Relaxed crystal structures

Ca2CuO3 (Immm), relaxed in HSE06:
{"group": "Immm", "cell": {"a": 12.206, "b": 3.772, "c": 3.256}, "sites": [["Ca", "4e", 0.3494, 0, 0], ["Cu", "2a", 0, 0, 0], ["O", "4e", 0.1604, 0, 0], ["O", "2d", 0, 0.5, 0]]}

CaFeVO5 (P-1), relaxed in r2SCAN:
{"group": "P-1", "cell": {"a": 5.709, "b": 5.523, "c": 6.936, "alpha": 100.68, "beta": 104.99, "gamma": 106.52}, "sites": [["Ca", "2i", 0.6962, 0.3388, 0.2298], ["Fe", "1a", 0, 0, 0], ["Fe", "1b", 0, 0, 0.5], ["V", "2i", 0.33, 0.6827, 0.2545], ["O", "2i", 0.937, 0.0757, 0.2472], ["O", "2i", 0.874, 0.3156, 0.6004], ["O", "2i", 0.6593, 0.0721, 0.8669], ["O", "2i", 0.7587, 0.6009, 0.9398], ["O", "2i", 0.3689, 0.2778, 0.5939]]}

CaFeVO5 (P-1), relaxed in r2SCAN+U:
{"group": "P-1", "cell": {"a": 5.721, "b": 5.532, "c": 6.967, "alpha": 100.7, "beta": 105.01, "gamma": 106.48}, "sites": [["Ca", "2i", 0.6964, 0.3386, 0.2297], ["Fe", "1a", 0, 0, 0], ["Fe", "1b", 0, 0, 0.5], ["V", "2i", 0.3298, 0.6827, 0.2542], ["O", "2i", 0.9354, 0.0779, 0.2471], ["O", "2i", 0.874, 0.3158, 0.6015], ["O", "2i", 0.6584, 0.0715, 0.8656], ["O", "2i", 0.7588, 0.5998, 0.94], ["O", "2i", 0.3702, 0.2793, 0.5947]]}

CaFeVO5 (P212121), relaxed in r2SCAN:
{"group": "P2_12_12_1", "cell": {"a": 7.603, "b": 5.848, "c": 8.951}, "sites": [["Ca", "4a", 0.6051, 0.7256, 0.0795], ["Fe", "4a", 0.9921, -0.0024, 0.2597], ["V", "4a", 0.3602, 0.2718, 0.063], ["O", "4a", 0.1808, 0.24, 0.1818], ["O", "4a", 0.5251, 0.3436, 0.1776], ["O", "4a", 0.343, 0.4986, 0.9432], ["O", "4a", 0.3972, 0.0154, 0.9705], ["O", "4a", 0.8787, 0.2606, 0.3245]]}

CaFeVO5 (Pbam), relaxed in r2SCAN:
{"group": "Pbam", "cell": {"a": 7.564, "b": 8.398, "c": 5.787}, "sites": [["Ca", "4g", 0.1403, 0.1654, 0], ["Fe", "4f", 0, 0.5, 0.2364], ["V", "4h", 0.3792, 0.3561, 0.5], ["O", "4e", 0, 0, 0.2976], ["O", "4g", 0.1643, 0.444, 0], ["O", "4h", 0.1681, 0.4237, 0.5], ["O", "8i", 0.3956, 0.2174, 0.2692]]}
